Relaxed crystal structures

TlCr3V2S8 (Cm), relaxed in r2SCAN:
{"group": "Cm", "cell": {"a": 17.739, "b": 3.494, "c": 8.677, "beta": 104.53}, "sites": [["Tl", "2a", 0, 0, 0], ["Cr", "2a", 0.1467, 0, 0.4658], ["Cr", "2a", 0.1897, 0, 0.8147], ["Cr", "2a", 0.7792, 0, 0.1499], ["V", "2a", 0.4767, 0, 0.488], ["V", "2a", 0.8361, 0, 0.5056], ["S", "2a", 0.0598, 0, 0.6337], ["S", "2a", 0.2492, 0, 0.3286], ["S", "2a", 0.3131, 0, -0.0041], ["S", "2a", 0.4015, 0, 0.6727], ["S", "2a", 0.5725, 0, 0.3205], ["S", "2a", 0.6552, 0, 0.969], ["S", "2a", 0.7265, 0, 0.6406], ["S", "2a", 0.911, 0, 0.3189]]}

CrVS3 (P-31c), relaxed in r2SCAN:
{"group": "P-31c", "cell": {"a": 5.991, "c": 11.268}, "sites": [["V", "2b", 0, 0, 0], ["V", "2c", "1/3", "2/3", 0.25], ["Cr", "4f", "1/3", "2/3", -0.0122], ["S", "12i", 0.3294, -0.0137, 0.3804]]}

CrTh2VS6 (P21/c), relaxed in r2SCAN:
{"group": "P2_1/c", "cell": {"a": 9.056, "b": 6.25, "c": 7.279, "beta": 89.48}, "sites": [["Th", "4e", 0.2495, 0.9525, 0.1128], ["Cr", "2c", 0, 0, 0.5], ["V", "2d", 0.5, 0, 0.5], ["S", "4e", 0.2474, 0.134, 0.4621], ["S", "4e", 0.0583, 0.6762, 0.3309], ["S", "4e", 0.4439, 0.6663, 0.3162]]}

Cr2VSe3 (P63/mcm), relaxed in r2SCAN:
{"group": "P6_3/mcm", "cell": {"a": 6.521, "c": 6.091}, "sites": [["Cr", "4d", "1/3", "2/3", 0], ["V", "2b", 0, 0, 0], ["Se", "6g", 0.3352, 0, 0.25]]}

MnCrVSe3 (Cc), relaxed in r2SCAN:
{"group": "Cc", "cell": {"a": 11.456, "b": 6.458, "c": 6.2, "beta": 93.28}, "sites": [["Cr", "4a", 0, 0.0046, 0], ["V", "4a", 0.3324, 0.0041, 0.0005], ["Mn", "4a", 0.6708, -0.0034, -0.0036], ["Se", "4a", -0.0015, 0.3299, 0.2529], ["Se", "4a", 0.334, 0.3303, 0.2601], ["Se", "4a", 0.6682, 0.3359, 0.2365]]}

CrV2Se3 (P63/mcm), relaxed in r2SCAN:
{"group": "P6_3/mcm", "cell": {"a": 6.466, "c": 6.134}, "sites": [["Cr", "2b", 0, 0, 0], ["V", "4d", "1/3", "2/3", 0], ["Se", "6g", 0.3324, 0, 0.25]]}

CrVS3 (P6322), relaxed in r2SCAN:
{"group": "P6_322", "cell": {"a": 5.953, "c": 5.504}, "sites": [["Cr", "2b", 0, 0, 0.25], ["V", "2c", "1/3", "2/3", 0.25], ["S", "6g", 0.3282, 0, 0]]}

Mn2CrVTe4 (C2/c), relaxed in r2SCAN:
{"group": "C2/c", "cell": {"a": 8.326, "b": 14.294, "c": 6.439, "beta": 90.31}, "sites": [["V", "4a", 0, 0, 0], ["Mn", "4b", 0, 0.5, 0], ["Cr", "4c", 0.25, 0.25, 0], ["Mn", "4d", 0.25, 0.25, 0.5], ["Te", "4e", 0, 0.166, 0.25], ["Te", "4e", 0, 0.6673, 0.25], ["Te", "8f", 0.2531, 0.4169, 0.243]]}

CrTh2VS6 (P21/m), relaxed in r2SCAN:
{"group": "P2_1/m", "cell": {"a": 7.265, "b": 9.072, "c": 6.25, "beta": 88.33}, "sites": [["Th", "2e", 0.1156, 0.25, 0.9518], ["Th", "2e", 0.61, 0.25, 0.5463], ["Cr", "2c", 0, 0, 0.5], ["V", "2b", 0.5, 0, 0], ["S", "2e", 0.4572, 0.25, 0.1399], ["S", "2e", 0.9685, 0.25, 0.373], ["S", "4f", 0.3255, 0.0567, 0.6732], ["S", "4f", 0.8205, 0.0579, 0.8319]]}

MnCrVS3 (Cc), relaxed in r2SCAN:
{"group": "Cc", "cell": {"a": 10.776, "b": 6.093, "c": 5.978, "beta": 93.27}, "sites": [["Cr", "4a", 0, 0.0058, 0], ["V", "4a", 0.3319, 0.0052, 0.0007], ["Mn", "4a", 0.6704, -0.004, -0.003], ["S", "4a", -0.0022, 0.3287, 0.2532], ["S", "4a", 0.3339, 0.3299, 0.261], ["S", "4a", 0.6676, 0.3363, 0.2366]]}
